Relaxed structures from a DFT study of a stack of orthorhombic Hf0.5Zr0.5O2(100) on amorphous SiO2

They can include metastable forms and reference structures, such as a clean host or a free molecule. Learned potentials proposed many of the starting structures, and made any amorphous part.

A periodic cell (Hf25O174Si37Zr25), relaxed in r2SCAN:
261
Lattice="11.3069 0 0 0.0483 11.343 0 0 0 25.8547" pbc="T T T"
O 9.683 7.993 0.003
O 11.183 10.274 0.032
O 6.728 1.068 0.158
O 2.872 6.008 0.163
O 4.941 7.651 0.225
O 7.261 8.841 0.25
O 9.303 1.883 0.282
O 0.34 6.781 0.314
O 4.872 4.115 0.401
O 2.442 10.92 0.37
Zr 9.11 4.123 0.944
Hf 1.089 4.974 0.944
Zr 2.42 1.845 0.952
Hf 3.553 9.301 1.058
Zr 11.294 8.609 1.187
Zr 4.644 5.84 1.295
Zr 6.833 10.694 1.272
Hf 10.464 0.614 1.436
Hf 5.909 2.779 1.359
Hf 8.229 7.401 1.398
O 8.798 10.741 1.737
O 4.251 1.593 1.773
O 10.916 3.685 1.822
O 6.596 6.196 1.851
O 1.861 8.444 1.877
O 7.69 3.322 2.428
O 2.028 3.416 2.438
O 5.319 10.087 2.402
O 0.939 1.092 2.46
O 8.898 5.612 2.579
O 9.912 7.929 2.557
O 6.484 1.025 2.744
O 3.21 5.589 2.667
O 4.161 7.92 2.656
O 11.039 10.239 2.685
O 0.703 6.124 2.931
O 5.29 4.03 3.003
O 7.484 8.679 2.961
O 3.011 10.725 3.025
O 9.787 1.62 3.109
Zr 4.597 0.512 3.62
Zr 0.264 2.858 3.618
Zr 2.425 7.333 3.621
Zr 7.062 5.12 3.651
Zr 9.271 9.701 3.723
Hf 7.949 1.819 4.021
Hf 3.431 4.084 4.023
Hf 10.309 6.305 4.014
Hf 5.65 8.595 3.96
Hf 1.258 10.889 3.983
O 3.494 1.991 4.453
O 10.331 4.243 4.511
O 5.822 6.535 4.463
O 1.242 8.798 4.495
O 8.092 11.105 4.522
O 0.509 1.289 5.034
O 5.067 10.343 5.032
O 7.297 3.562 5.063
O 2.755 5.82 5.129
O 9.573 8.097 5.056
O 1.68 3.562 5.234
O 8.472 5.835 5.218
O 6.183 1.302 5.337
O 3.944 8.089 5.261
O 10.716 10.39 5.273
O 4.686 4.256 5.718
O 0.187 6.525 5.717
O 6.964 8.815 5.671
O 2.477 11.086 5.717
O 9.168 2.02 5.76
Zr 2.311 1.808 6.292
Zr 9.111 4.09 6.303
Zr 4.578 6.354 6.287
Zr 0.079 8.637 6.275
Zr 6.857 10.896 6.293
Hf 10.37 0.641 6.615
Hf 8.127 7.433 6.592
Hf 3.656 9.687 6.616
Hf 5.863 2.885 6.668
Hf 1.369 5.142 6.664
O 6.436 6.235 7.106
O 1.933 8.562 7.128
O 4.143 1.742 7.186
O 10.955 3.979 7.165
O 8.685 10.839 7.171
O 0.83 1.137 7.607
O 9.896 7.963 7.645
O 7.63 3.441 7.728
O 3.153 5.664 7.704
O 5.409 10.243 7.666
O 8.786 5.698 7.846
O 11.042 10.226 7.832
O 1.998 3.401 7.945
O 4.286 7.989 7.866
O 6.535 1.168 7.987
O 0.757 6.274 8.347
O 7.517 8.571 8.327
O 9.769 1.76 8.429
O 5.242 3.96 8.428
O 3.067 10.823 8.379
Zr 6.946 5.233 8.921
Zr 2.511 7.446 8.888
Zr 9.221 9.752 8.894
Zr 4.751 0.653 8.974
Zr 0.18 2.898 8.962
Hf 10.214 6.439 9.186
Hf 1.221 10.841 9.152
Hf 5.706 8.72 9.296
Hf 7.936 1.943 9.361
Hf 3.427 4.056 9.358
O 5.697 6.623 9.686
O 1.21 8.782 9.651
O 10.309 4.372 9.824
O 3.53 1.982 9.993
O 8.283 11.291 9.973
O 0.632 1.227 10.123
O 9.611 8.173 10.24
O 2.729 5.841 10.269
O 5.156 10.477 10.269
O 7.303 3.721 10.425
O 8.414 5.998 10.408
O 10.716 10.4 10.372
O 6.19 1.474 10.644
O 1.603 3.562 10.639
O 3.896 8.222 10.55
O 7.029 8.967 10.945
O 11.315 6.566 11.025
O 4.662 4.313 11.062
O 2.262 10.852 11.131
O 9.169 2.225 11.154
Zr 2.184 1.57 11.528
Zr 9.047 4.302 11.507
Zr 4.46 6.423 11.462
Zr 0.147 8.688 11.458
Hf 10.009 0.434 11.68
Zr 6.753 10.979 11.695
Hf 8.248 7.583 11.844
Hf 1.237 5.287 11.866
Hf 5.911 3.065 12.126
O 6.395 6.404 12.163
O 1.845 8.245 12.296
Hf 3.369 9.53 12.317
O 10.872 4.013 12.526
O 0.277 1.502 12.628
O 8.481 11.129 12.604
O 3.013 5.828 12.852
O 9.9 8.212 12.893
O 3.485 1.004 12.975
O 8.789 5.835 13.007
O 10.993 10.356 12.959
O 5.182 10.405 13.108
O 6.098 1.288 13.157
O 7.457 3.836 13.245
O 4.625 7.773 13.193
O 1.901 3.296 13.281
Si 0.286 2.894 13.427
O 7.301 8.323 13.536
O 4.54 3.44 13.594
Si 6.118 7.272 13.579
Si 4.805 0.521 13.8
O 0.8 5.875 13.79
Si 10.347 9.306 14.031
Si 7.821 5.181 14.16
O 2.712 9.885 14.179
Si 2.28 6.142 14.341
Si 3.167 3.526 14.4
O 6.499 6.057 14.628
O 0.315 8.737 14.83
O 11.046 2.707 14.886
O 9.214 9.625 15.141
O 2.889 4.902 15.194
O 2.547 7.463 15.206
Si 1.886 8.948 15.187
O 4.763 0.681 15.426
O 2.858 2.36 15.486
O 8.701 4.994 15.498
O 0.367 0.298 15.976
Si 11.07 1.772 16.203
Si 4.099 1.839 16.381
O 5.053 3.161 16.548
O 9.528 7.365 16.453
O 9.516 1.579 16.602
Si 9.224 8.955 16.634
Si 9.418 5.778 16.735
O 1.802 9.564 16.705
O 10.813 5.016 17.059
Si 0.561 10.503 17.151
O 0.553 2.631 17.323
O 7.498 3.079 17.322
O 7.799 9.153 17.433
O 10.465 9.691 17.401
Si 6.039 3.585 17.76
O 3.67 1.402 17.888
Si 8.7 2.17 17.86
Si 11.09 3.811 18.125
O 8.639 5.578 18.121
O 6.098 5.161 18.159
O 0.871 11.339 18.505
O 8.076 0.937 18.682
O 9.737 3.096 18.707
Si 7.085 8.918 18.9
Si 7.34 5.812 19.015
O 5.566 2.745 19.057
O 5.47 9.064 19.184
O 0.673 4.327 19.342
O 7.317 7.384 19.309
Si 4.255 1.848 19.354
O 1.284 6.904 19.689
O 7.8 9.956 19.913
Si 8.449 0.063 19.984
Si 0.321 10.953 19.977
O 4.713 0.531 20.144
O 0.558 9.376 20.075
O 10.073 11.254 20.096
O 3.297 2.661 20.397
O 7.478 5.059 20.432
Si 1.167 5.438 20.373
O 3.09 8.734 20.413
Si 1.555 8.238 20.574
Si 4.698 8.794 20.609
O 2.635 5.102 20.928
O 0.998 0.444 21.136
O 5.084 4.368 21.204
O 7.976 0.884 21.268
O 5.197 7.439 21.349
Si 3.573 3.91 21.432
Si 4.692 0.158 21.726
Si 6.586 4.615 21.702
O 0.183 5.526 21.662
O 5.078 9.933 21.704
O 1.082 7.942 22.101
O 7.218 3.254 22.274
O 3.264 0.409 22.378
Si 7.236 1.658 22.438
Si 1.694 0.655 22.562
O 5.744 1.055 22.562
O 6.504 5.767 22.841
Si 0.457 6.623 22.831
Si 5.467 7.016 22.894
O 3.383 3.674 23.031
O 1.4 2.137 23.146
O 4.09 6.672 23.653
O 10.403 6.779 23.681
O 6.172 8.216 23.747
O 1.222 10.926 23.672
O 8.094 1.393 23.789
O 1.615 6.201 23.861
Si 2.512 2.853 24.13
Si 2.826 6.941 24.665
O 3.309 1.733 24.962
O 2.658 8.473 25.156
Si 7.925 1.905 25.286
Si 10.19 6.448 25.269
Si 5.878 8.678 25.25
Si 1.135 11.105 25.26
O 1.872 3.588 25.483
O 10.684 4.798 25.518
O 7.434 3.408 25.639
O 5.206 10.105 25.628
O 0.59 1.231 25.784
O 8.639 5.903 25.813

A periodic cell (Hf25O174Si37Zr25), relaxed in HSE06:
261
Lattice="11.3069 0 0 0.0483 11.343 0 0 0 25.8547" pbc="T T T"
O 9.694 7.979 0.023
O 11.206 10.249 0.059
O 6.747 1.062 0.184
O 2.887 5.997 0.164
O 4.96 7.645 0.242
O 9.316 1.885 0.287
O 0.353 6.78 0.323
O 7.273 8.845 0.261
O 4.906 4.135 0.413
O 2.456 10.92 0.381
Zr 2.414 1.83 0.963
Zr 9.119 4.122 0.96
Hf 1.1 4.972 0.962
Hf 3.563 9.293 1.065
Zr 11.297 8.589 1.211
Zr 4.651 5.839 1.307
Zr 6.837 10.687 1.29
Hf 10.463 0.601 1.444
Hf 5.916 2.782 1.371
Hf 8.23 7.395 1.409
O 4.243 1.618 1.791
O 8.793 10.748 1.757
O 10.914 3.711 1.85
O 6.593 6.205 1.879
O 1.863 8.459 1.893
O 7.69 3.327 2.438
O 2.018 3.406 2.448
O 5.32 10.091 2.411
O 0.932 1.091 2.464
O 8.89 5.611 2.594
O 9.906 7.93 2.569
O 3.202 5.587 2.66
O 4.156 7.919 2.667
O 11.03 10.231 2.697
O 6.476 1.024 2.754
O 0.707 6.155 2.938
O 5.295 4.052 3.005
O 7.489 8.698 2.961
O 3.016 10.749 3.033
O 9.794 1.632 3.108
Zr 4.592 0.511 3.62
Zr 0.258 2.851 3.623
Zr 2.423 7.329 3.622
Zr 7.061 5.12 3.659
Zr 9.268 9.697 3.73
Hf 7.952 1.816 4.027
Hf 3.432 4.082 4.023
Hf 10.308 6.302 4.023
Hf 5.653 8.595 3.968
Hf 1.259 10.884 3.988
O 3.518 1.997 4.47
O 10.353 4.25 4.528
O 5.841 6.542 4.479
O 1.263 8.801 4.509
O 8.113 11.11 4.535
O 0.518 1.287 5.03
O 5.074 10.35 5.031
O 7.306 3.565 5.062
O 2.762 5.821 5.122
O 9.58 8.098 5.059
O 1.689 3.554 5.235
O 8.481 5.83 5.225
O 6.206 1.299 5.349
O 3.959 8.084 5.27
O 10.725 10.381 5.277
O 4.697 4.273 5.713
O 0.198 6.542 5.715
O 6.979 8.832 5.666
O 2.487 11.1 5.713
O 9.184 2.036 5.755
Zr 2.314 1.805 6.287
Zr 9.114 4.088 6.303
Zr 4.58 6.35 6.286
Zr 0.082 8.636 6.274
Zr 6.862 10.893 6.291
Hf 10.37 0.64 6.613
Hf 8.127 7.435 6.594
Hf 3.656 9.688 6.615
Hf 5.863 2.887 6.667
Hf 1.369 5.143 6.66
O 6.43 6.255 7.114
O 1.927 8.582 7.137
O 4.137 1.764 7.194
O 10.949 4 7.174
O 8.681 10.856 7.183
O 0.83 1.146 7.593
O 9.897 7.97 7.641
O 7.63 3.449 7.72
O 3.149 5.675 7.691
O 5.41 10.25 7.653
O 8.777 5.704 7.843
O 11.037 10.23 7.829
O 1.991 3.409 7.94
O 4.274 7.997 7.871
O 6.523 1.176 7.989
O 0.763 6.29 8.337
O 7.526 8.591 8.319
O 9.778 1.777 8.42
O 5.25 3.981 8.418
O 3.075 10.842 8.369
Zr 6.945 5.235 8.913
Zr 2.506 7.447 8.881
Zr 9.229 9.752 8.886
Zr 4.747 0.654 8.963
Zr 0.183 2.897 8.95
Hf 1.227 10.836 9.146
Hf 10.216 6.434 9.18
Hf 5.71 8.722 9.288
Hf 7.938 1.943 9.353
Hf 3.43 4.053 9.351
O 5.713 6.63 9.685
O 1.222 8.786 9.655
O 10.325 4.374 9.828
O 3.547 1.986 9.997
O 8.315 11.298 9.977
O 0.65 1.232 10.099
O 9.61 8.174 10.229
O 5.177 10.487 10.243
O 2.739 5.844 10.253
O 7.312 3.725 10.409
O 8.423 5.991 10.399
O 10.724 10.396 10.363
O 3.901 8.22 10.546
O 6.206 1.473 10.635
O 1.615 3.56 10.627
O 7.033 8.982 10.937
O 4.672 4.328 11.046
O 11.324 6.575 11.008
O 9.169 2.234 11.14
O 2.277 10.865 11.117
Zr 4.462 6.425 11.444
Zr 0.132 8.685 11.444
Zr 2.181 1.568 11.512
Zr 9.049 4.298 11.493
Hf 9.983 0.429 11.664
Zr 6.742 10.986 11.684
Hf 1.235 5.283 11.85
Hf 8.239 7.58 11.83
Hf 5.91 3.068 12.109
O 6.39 6.407 12.15
O 1.821 8.265 12.288
Hf 3.354 9.523 12.314
O 10.868 4.01 12.516
O 0.273 1.503 12.596
O 8.455 11.151 12.596
O 3.008 5.84 12.826
O 9.894 8.207 12.879
O 10.961 10.353 12.942
O 3.463 1.012 12.97
O 8.783 5.83 12.987
O 6.078 1.292 13.136
O 5.166 10.419 13.081
O 7.455 3.839 13.226
O 4.623 7.768 13.175
O 1.893 3.294 13.271
Si 0.281 2.886 13.409
O 7.294 8.317 13.521
O 4.53 3.439 13.568
Si 6.113 7.27 13.563
Si 4.786 0.53 13.781
O 0.805 5.869 13.768
Si 10.334 9.301 14.019
Si 7.816 5.184 14.141
O 2.71 9.879 14.178
Si 2.279 6.145 14.318
Si 3.165 3.528 14.381
O 6.493 6.055 14.608
O 0.306 8.747 14.816
O 11.037 2.682 14.863
O 9.203 9.61 15.133
O 2.896 4.909 15.166
O 2.53 7.461 15.192
Si 1.875 8.948 15.18
O 4.754 0.685 15.408
O 2.864 2.374 15.479
O 8.689 5.007 15.484
O 0.353 0.302 15.99
Si 11.056 1.776 16.198
Si 4.099 1.841 16.369
O 5.059 3.153 16.542
O 9.515 7.364 16.459
O 9.505 1.591 16.599
Si 9.214 8.953 16.629
Si 9.4 5.779 16.73
O 1.784 9.563 16.696
O 10.793 5.021 17.059
Si 0.547 10.501 17.152
O 0.537 2.645 17.308
O 7.49 3.066 17.342
O 7.792 9.154 17.432
O 10.453 9.688 17.392
Si 6.03 3.577 17.761
O 3.667 1.403 17.874
Si 8.7 2.168 17.869
Si 11.078 3.818 18.121
O 8.616 5.572 18.11
O 6.083 5.152 18.157
O 0.851 11.331 18.511
O 8.104 0.931 18.701
O 9.734 3.099 18.707
Si 7.08 8.915 18.898
Si 7.324 5.809 19.009
O 5.546 2.744 19.055
O 5.468 9.06 19.191
Si 4.239 1.846 19.345
O 0.657 4.33 19.341
O 7.306 7.38 19.295
O 1.285 6.889 19.695
O 7.795 9.951 19.911
Si 8.458 0.05 20.001
Si 0.322 10.934 19.986
O 4.687 0.53 20.139
O 0.575 9.36 20.06
O 10.076 11.217 20.13
O 3.286 2.656 20.392
O 7.453 5.062 20.427
Si 1.162 5.427 20.379
O 3.094 8.705 20.422
Si 1.558 8.222 20.575
Si 4.698 8.79 20.616
O 2.629 5.084 20.923
O 1 0.412 21.152
O 5.074 4.345 21.237
O 7.989 0.868 21.285
Si 3.56 3.893 21.438
O 5.21 7.448 21.366
Si 4.682 0.163 21.72
Si 6.58 4.609 21.705
O 0.191 5.519 21.675
O 5.063 9.938 21.701
O 1.064 7.939 22.095
O 7.229 3.249 22.262
O 3.263 0.416 22.389
Si 7.239 1.656 22.439
O 5.745 1.057 22.541
Si 1.69 0.634 22.579
O 6.508 5.763 22.841
Si 0.46 6.622 22.839
Si 5.48 7.017 22.905
O 3.343 3.653 23.03
O 1.379 2.108 23.171
O 4.106 6.674 23.666
O 10.412 6.765 23.698
O 1.233 10.902 23.691
O 8.079 1.397 23.801
O 6.185 8.211 23.764
O 1.629 6.222 23.861
Si 2.49 2.836 24.143
Si 2.843 6.939 24.675
O 3.298 1.731 24.98
O 2.685 8.466 25.174
Si 7.934 1.902 25.302
Si 10.202 6.44 25.288
Si 5.892 8.672 25.266
Si 1.145 11.087 25.277
O 1.862 3.571 25.502
O 10.689 4.798 25.545
O 5.222 10.096 25.649
O 7.448 3.402 25.662
O 0.592 1.208 25.797
O 8.653 5.894 25.837
